Cubic NaBa2O6At from first principles

The starting structure is a guess, made by putting other elements into another crystal's structure, with its cell estimated from like compounds, by learned potentials and a fit to DFT's volumes.

How was it computed?
We optimised the atoms and lattice with plane-wave HSE06 in VASP, keeping the symmetry. For comparison we relaxed it with r2SCAN (VASP) and the machine-learned potential PET-MAD-S 1.6.

Computing times, on virtual CPUs of a shared Intel Xeon server
Method | k-points | One run
HSE06 (VASP) | 3×3×3 | 9.5 min on 2 CPUs
r2SCAN (VASP) | 5×5×5 | 2.4 min on 1 CPU
mBJ (VASP) | 5×5×5 | 3.4 min on 1 CPU
TASK (VASP) | 5×5×5 | 2.1 min on 1 CPU
DSH (VASP) | 3×3×3 | 3.7 min on 4 CPUs
PET-MAD-S 1.6 | n/a | under 1 s on 1 CPU
One run is the wall time to compute the 10-atom cell from scratch, at fixed geometry with those k-points, plus any analysis of its bands, orbitals and charges, which differs between methods. One run of DSH (VASP) leaves out the run for its permittivity. Semilocal runs correct the energies, forces and stresses of HSE06 (VASP) for a coarse k-mesh, and a single run's time leaves them out.

Spin-orbit coupling splits the 6p bands of At by 2 eV or more, so the gaps, masses and densities of states of a method without it are rough. The HSE06 k-mesh is coarse, which can put its gap about 0.05 eV off.

What does the calculation predict?
Property | Method and value
Band gap (eV) | HSE06 gives 2.89, r2SCAN gives 1.60
Formation energy (eV/atom) | HSE06 gives −1.752, r2SCAN gives −1.951
Volume per atom (Å³) | HSE06 gives 15.33, r2SCAN gives 15.29, PET-MAD-S 1.6 gives 15.27
Bulk modulus (GPa) | PET-MAD-S 1.6 gives 82

In HSE06 the gap is direct; the valence edge is mainly O p; the conduction edge is mainly O p and At s. The hybrid DSH in the program VASP disagrees on the band gap, giving 4.47 eV.

What is known of its stability?
At 0 K, PBEsol in the program VASP finds it unstable, with imaginary vibration at the zone centre (down to 95i cm⁻¹).

Where are the atoms?
The crystal is cubic (Fm-3m). Its primitive cell in extended XYZ format, in Å:
10
Lattice="4.2477 3.0035 3.0035 4.2477 3.0035 -3.0035 0 6.0071 0" pbc="T T T"
O 4.248 4.62 1.388
O 4.248 7.395 -1.388
O 4.248 4.62 -1.388
O 4.248 7.395 1.388
O 2.285 6.007 0
O 6.21 6.007 0
Na 0 0 0
Ba 2.124 3.004 0
Ba 6.371 9.011 0
At 4.248 6.007 0